Relaxed crystal structures

La17Sn6MoO36 (P1), relaxed in r2SCAN:
{"group": "P1", "cell": {"a": 10.169, "b": 10.224, "c": 11.444, "alpha": 90.13, "beta": 90.73, "gamma": 119.85}, "sites": [["Mo", "1a", 0.7046, 0.5956, 0.5383], ["La", "1a", 0.3098, 0.4127, 0.4639], ["La", "1a", 0.4132, 0.108, 0.5354], ["La", "1a", 0.6132, 0.8824, 0.4679], ["La", "1a", 0.9038, 0.3024, 0.5388], ["La", "1a", 0.0989, 0.7105, 0.4696], ["La", "1a", 0.3642, 0.929, 0.8759], ["La", "1a", 0.9496, 0.727, 0.7858], ["La", "1a", 0.0734, 0.4464, 0.874], ["La", "1a", 0.2471, 0.2167, 0.7863], ["La", "1a", 0.5607, 0.6227, 0.8607], ["La", "1a", 0.778, 0.043, 0.7968], ["La", "1a", 0.034, 0.2542, 0.2092], ["La", "1a", 0.6283, 0.0715, 0.1344], ["La", "1a", 0.7283, 0.7656, 0.2052], ["La", "1a", 0.9309, 0.5593, 0.1292], ["La", "1a", 0.2229, 0.952, 0.2109], ["La", "1a", 0.4369, 0.3552, 0.1203], ["Sn", "1a", -0.0029, -0.0069, 0], ["Sn", "1a", 0.0019, 0.0028, 0.484], ["Sn", "1a", 0.6702, 0.3445, 0.3407], ["Sn", "1a", 0.6377, 0.31, 0.8151], ["Sn", "1a", 0.3389, 0.6725, 0.6673], ["Sn", "1a", 0.3307, 0.6288, 0.1804], ["O", "1a", 0.3776, 0.8505, 0.5576], ["O", "1a", 0.6509, 0.1703, 0.4519], ["O", "1a", 0.1702, 0.5304, 0.5517], ["O", "1a", 0.8337, 0.5017, 0.4588], ["O", "1a", 0.4956, 0.6394, 0.5736], ["O", "1a", 0.5302, 0.3789, 0.4605], ["O", "1a", 0.0515, 0.2675, 0.4061], ["O", "1a", 0.9392, 0.7905, 0.5809], ["O", "1a", 0.6953, 0.71, 0.3962], ["O", "1a", 0.1983, 0.1698, 0.5818], ["O", "1a", 0.2119, 0.9642, 0.4153], ["O", "1a", 0.8291, 0.0363, 0.5904], ["O", "1a", 0.0297, 0.174, 0.8952], ["O", "1a", 0.3043, 0.4875, 0.7761], ["O", "1a", 0.8185, 0.8455, 0.8861], ["O", "1a", 0.509, 0.8168, 0.7862], ["O", "1a", 0.1405, 0.9672, 0.884], ["O", "1a", 0.1808, 0.6954, 0.7675], ["O", "1a", 0.6959, 0.5704, 0.7234], ["O", "1a", 0.6292, 0.1189, 0.921], ["O", "1a", 0.4159, 0.1259, 0.7404], ["O", "1a", 0.9153, 0.5428, 0.9255], ["O", "1a", 0.9025, 0.2937, 0.7375], ["O", "1a", 0.4787, 0.3546, 0.9133], ["O", "1a", 0.6873, 0.4979, 0.2115], ["O", "1a", 0.9674, 0.8192, 0.1088], ["O", "1a", 0.4874, 0.185, 0.239], ["O", "1a", 0.1762, 0.1399, 0.1116], ["O", "1a", 0.8199, 0.3117, 0.232], ["O", "1a", 0.8489, 0.0275, 0.1005], ["O", "1a", 0.3719, 0.9142, 0.0754], ["O", "1a", 0.3047, 0.4207, 0.256], ["O", "1a", 0.1249, 0.479, 0.0861], ["O", "1a", 0.6214, 0.9077, 0.2713], ["O", "1a", 0.5019, 0.6162, 0.0718], ["O", "1a", 0.1028, 0.6995, 0.2732]]}

La17TiSn6O36 (P1), relaxed in r2SCAN:
{"group": "P1", "cell": {"a": 10.299, "b": 10.296, "c": 11.344, "alpha": 89.63, "beta": 91.05, "gamma": 120.13}, "sites": [["Ti", "1a", 0.6849, 0.5771, 0.5257], ["La", "1a", 0.3028, 0.4165, 0.4632], ["La", "1a", 0.4082, 0.106, 0.5351], ["La", "1a", 0.6137, 0.8863, 0.4758], ["La", "1a", 0.8956, 0.2983, 0.5363], ["La", "1a", 0.0969, 0.7101, 0.4672], ["La", "1a", 0.3716, 0.9353, 0.8708], ["La", "1a", 0.9597, 0.7406, 0.7816], ["La", "1a", 0.0792, 0.4446, 0.8723], ["La", "1a", 0.2566, 0.216, 0.7881], ["La", "1a", 0.5604, 0.6183, 0.8526], ["La", "1a", 0.7748, 0.0376, 0.8013], ["La", "1a", 0.0363, 0.2607, 0.2052], ["La", "1a", 0.6308, 0.0715, 0.1368], ["La", "1a", 0.7318, 0.7689, 0.2083], ["La", "1a", 0.9284, 0.5599, 0.1278], ["La", "1a", 0.2262, 0.9537, 0.1993], ["La", "1a", 0.4366, 0.3627, 0.1205], ["Sn", "1a", -0.0029, -0.0049, -0.0002], ["Sn", "1a", 0.0325, 0.0077, 0.482], ["Sn", "1a", 0.6678, 0.342, 0.3374], ["Sn", "1a", 0.6953, 0.3312, 0.821], ["Sn", "1a", 0.3307, 0.6731, 0.6669], ["Sn", "1a", 0.3352, 0.6375, 0.1749], ["O", "1a", 0.3676, 0.8486, 0.5538], ["O", "1a", 0.6458, 0.1669, 0.4487], ["O", "1a", 0.153, 0.5284, 0.5585], ["O", "1a", 0.8255, 0.4992, 0.4625], ["O", "1a", 0.475, 0.6393, 0.5653], ["O", "1a", 0.5279, 0.3781, 0.4523], ["O", "1a", 0.0485, 0.2789, 0.4012], ["O", "1a", 1.0341, 0.8522, 0.6011], ["O", "1a", 0.7154, 0.7232, 0.4161], ["O", "1a", 0.2157, 0.1894, 0.5747], ["O", "1a", 0.2084, 0.975, 0.402], ["O", "1a", 0.8086, 0.0469, 0.6024], ["O", "1a", 0.0302, 0.1753, 0.8893], ["O", "1a", 0.3024, 0.4899, 0.7725], ["O", "1a", 0.8221, 0.8443, 0.8848], ["O", "1a", 0.509, 0.8162, 0.7836], ["O", "1a", 0.1442, 0.9672, 0.8933], ["O", "1a", 0.1825, 0.695, 0.7791], ["O", "1a", 0.7144, 0.6064, 0.6917], ["O", "1a", 0.6437, 0.1323, 0.9221], ["O", "1a", 0.4029, 0.1135, 0.7349], ["O", "1a", 0.8895, 0.5161, 0.9181], ["O", "1a", 0.8728, 0.3011, 0.7465], ["O", "1a", 0.4529, 0.369, 0.919], ["O", "1a", 0.6909, 0.5055, 0.2125], ["O", "1a", 0.9638, 0.8186, 0.1091], ["O", "1a", 0.4912, 0.1866, 0.2291], ["O", "1a", 0.1727, 0.1423, 0.1133], ["O", "1a", 0.8203, 0.3157, 0.2285], ["O", "1a", 0.849, 0.0272, 0.0996], ["O", "1a", 0.3815, 0.9169, 0.0726], ["O", "1a", 0.3034, 0.4283, 0.2523], ["O", "1a", 0.1249, 0.4862, 0.0798], ["O", "1a", 0.6245, 0.9039, 0.2751], ["O", "1a", 0.5114, 0.6299, 0.0725], ["O", "1a", 0.103, 0.7021, 0.2681]]}
